Relaxed structures from a DFT study of the Cu vacancy on fcc Cu(111)

They can include metastable forms and reference structures, such as a clean host or a free molecule. Learned potentials proposed many of the starting structures, and made any amorphous part.

A slab (Cu79), relaxed in r2SCAN with the first 32 atoms held:
79
Lattice="10.1135 0 0 -5.0567 8.7585 0 0 0 23" pbc="T T F"
Cu 1.264 0.73 6.5
Cu 3.793 0.73 6.5
Cu 6.321 0.73 6.5
Cu 8.849 0.73 6.5
Cu 0 2.92 6.5
Cu 2.528 2.92 6.5
Cu 5.057 2.92 6.5
Cu 7.585 2.92 6.5
Cu -1.264 5.109 6.5
Cu 1.264 5.109 6.5
Cu 3.793 5.109 6.5
Cu 6.321 5.109 6.5
Cu -2.528 7.299 6.5
Cu 0 7.299 6.5
Cu 2.528 7.299 6.5
Cu 5.057 7.299 6.5
Cu 0 0 8.564
Cu 2.528 0 8.564
Cu 5.057 0 8.564
Cu 7.585 0 8.564
Cu -1.264 2.19 8.564
Cu 1.264 2.19 8.564
Cu 3.793 2.19 8.564
Cu 6.321 2.19 8.564
Cu -2.528 4.379 8.564
Cu 0 4.379 8.564
Cu 2.528 4.379 8.564
Cu 5.057 4.379 8.564
Cu -3.793 6.569 8.564
Cu -1.264 6.569 8.564
Cu 1.264 6.569 8.564
Cu 3.793 6.569 8.564
Cu 0.002 1.459 10.609
Cu 2.526 1.459 10.609
Cu 5.056 1.46 10.609
Cu 7.586 1.46 10.608
Cu 1.264 3.649 10.606
Cu -1.263 3.652 10.609
Cu 3.792 3.652 10.609
Cu 6.321 3.653 10.61
Cu -2.532 5.841 10.618
Cu -0.001 5.837 10.609
Cu 2.53 5.837 10.609
Cu 5.06 5.841 10.618
Cu -3.792 8.024 10.618
Cu -1.268 8.027 10.61
Cu 1.264 8.027 10.609
Cu 3.796 8.027 10.61
Cu 1.264 0.718 12.659
Cu 3.794 0.728 12.651
Cu 6.321 0.73 12.656
Cu 8.848 0.728 12.651
Cu 0.001 2.92 12.654
Cu 2.528 2.92 12.654
Cu 5.059 2.919 12.651
Cu 7.583 2.919 12.651
Cu -1.274 5.115 12.659
Cu 1.264 5.108 12.653
Cu 3.802 5.115 12.658
Cu 6.321 5.13 12.692
Cu -2.547 7.288 12.693
Cu -0.001 7.301 12.651
Cu 2.529 7.301 12.651
Cu 5.075 7.288 12.692
Cu -0.012 0.023 14.666
Cu 2.541 0.022 14.666
Cu 5.058 0 14.697
Cu 7.585 0 14.696
Cu 1.264 2.191 14.695
Cu 3.794 2.189 14.701
Cu 6.321 2.189 14.696
Cu 8.848 2.189 14.701
Cu -2.516 4.357 14.666
Cu 0.002 4.378 14.694
Cu 2.527 4.379 14.695
Cu 5.043 4.358 14.666
Cu -1.238 6.569 14.666
Cu 1.264 6.571 14.701
Cu 3.767 6.569 14.666

A slab (Cu149), relaxed in r2SCAN with the first 75 atoms held:
149
Lattice="12.6418 0 0 -6.3209 10.9482 0 0 0 25" pbc="T T F"
Cu 0 1.46 6.5
Cu 2.528 1.46 6.5
Cu 5.057 1.46 6.5
Cu 7.585 1.46 6.5
Cu 10.114 1.46 6.5
Cu -1.264 3.649 6.5
Cu 1.264 3.649 6.5
Cu 3.793 3.649 6.5
Cu 6.321 3.649 6.5
Cu 8.849 3.649 6.5
Cu -2.528 5.839 6.5
Cu 0 5.839 6.5
Cu 2.528 5.839 6.5
Cu 5.057 5.839 6.5
Cu 7.585 5.839 6.5
Cu -3.793 8.029 6.5
Cu -1.264 8.029 6.5
Cu 1.264 8.029 6.5
Cu 3.793 8.029 6.5
Cu 6.321 8.029 6.5
Cu -5.057 10.218 6.5
Cu -2.528 10.218 6.5
Cu 0 10.218 6.5
Cu 2.528 10.218 6.5
Cu 5.057 10.218 6.5
Cu 1.264 0.73 8.564
Cu 3.793 0.73 8.564
Cu 6.321 0.73 8.564
Cu 8.849 0.73 8.564
Cu 11.378 0.73 8.564
Cu 0 2.919 8.564
Cu 2.528 2.919 8.564
Cu 5.057 2.919 8.564
Cu 7.585 2.919 8.564
Cu 10.114 2.919 8.564
Cu -1.264 5.109 8.564
Cu 1.264 5.109 8.564
Cu 3.793 5.109 8.564
Cu 6.321 5.109 8.564
Cu 8.849 5.109 8.564
Cu -2.528 7.299 8.564
Cu 0 7.299 8.564
Cu 2.528 7.299 8.564
Cu 5.057 7.299 8.564
Cu 7.585 7.299 8.564
Cu -3.793 9.488 8.564
Cu -1.264 9.488 8.564
Cu 1.264 9.488 8.564
Cu 3.793 9.488 8.564
Cu 6.321 9.488 8.564
Cu 0 0 10.629
Cu 2.528 0 10.629
Cu 5.057 0 10.629
Cu 7.585 0 10.629
Cu 10.114 0 10.629
Cu -1.264 2.19 10.629
Cu 1.264 2.19 10.629
Cu 3.793 2.19 10.629
Cu 6.321 2.19 10.629
Cu 8.849 2.19 10.629
Cu -2.528 4.379 10.629
Cu 0 4.379 10.629
Cu 2.528 4.379 10.629
Cu 5.057 4.379 10.629
Cu 7.585 4.379 10.629
Cu -3.793 6.569 10.629
Cu -1.264 6.569 10.629
Cu 1.264 6.569 10.629
Cu 3.793 6.569 10.629
Cu 6.321 6.569 10.629
Cu -5.057 8.758 10.629
Cu -2.528 8.758 10.629
Cu 0 8.758 10.629
Cu 2.528 8.758 10.629
Cu 5.057 8.758 10.629
Cu 0.002 1.46 12.682
Cu 2.526 1.46 12.683
Cu 5.056 1.459 12.682
Cu 7.585 1.46 12.68
Cu 10.114 1.459 12.682
Cu -1.264 3.649 12.68
Cu 3.792 3.649 12.68
Cu 1.264 3.651 12.681
Cu 6.321 3.65 12.682
Cu 8.849 3.65 12.682
Cu -2.527 5.84 12.682
Cu 0.001 5.838 12.681
Cu 2.527 5.838 12.681
Cu 5.055 5.84 12.682
Cu 7.585 5.843 12.683
Cu -3.795 8.03 12.693
Cu -1.265 8.027 12.682
Cu 1.264 8.028 12.68
Cu 3.793 8.027 12.682
Cu 6.323 8.03 12.693
Cu -5.057 10.215 12.693
Cu -2.533 10.216 12.683
Cu -0.001 10.218 12.682
Cu 2.529 10.218 12.682
Cu 5.061 10.216 12.683
Cu 1.264 0.719 14.732
Cu 3.793 0.727 14.722
Cu 6.321 0.73 14.727
Cu 8.849 0.73 14.727
Cu 11.376 0.727 14.722
Cu 0 2.919 14.725
Cu 2.527 2.919 14.725
Cu 5.055 2.92 14.727
Cu 7.585 2.919 14.727
Cu 10.114 2.92 14.727
Cu -1.264 5.11 14.725
Cu 1.264 5.109 14.729
Cu 3.792 5.109 14.725
Cu 6.324 5.109 14.722
Cu 8.846 5.109 14.722
Cu -2.538 7.304 14.731
Cu -0.001 7.298 14.725
Cu 2.529 7.298 14.725
Cu 5.066 7.304 14.732
Cu -1.266 9.491 14.722
Cu 1.264 9.487 14.727
Cu 3.794 9.491 14.722
Cu 7.585 7.319 14.763
Cu -3.811 9.478 14.764
Cu 6.338 9.478 14.764
Cu -0.015 0.026 16.743
Cu 2.542 0.026 16.743
Cu -3.777 6.543 16.742
Cu 6.305 6.543 16.743
Cu -2.5 8.758 16.743
Cu 5.027 8.758 16.743
Cu 5.056 -0.001 16.77
Cu 7.585 0.002 16.77
Cu 10.113 0 16.77
Cu 1.264 2.191 16.771
Cu 3.798 2.196 16.772
Cu 6.322 2.188 16.77
Cu 8.847 2.188 16.77
Cu 11.372 2.196 16.772
Cu 0 4.379 16.769
Cu 2.528 4.379 16.769
Cu 5.054 4.371 16.772
Cu 7.585 4.379 16.77
Cu 10.116 4.371 16.772
Cu -1.263 6.568 16.77
Cu 1.264 6.568 16.769
Cu 3.791 6.568 16.771
Cu 0.008 8.76 16.772
Cu 2.52 8.76 16.772
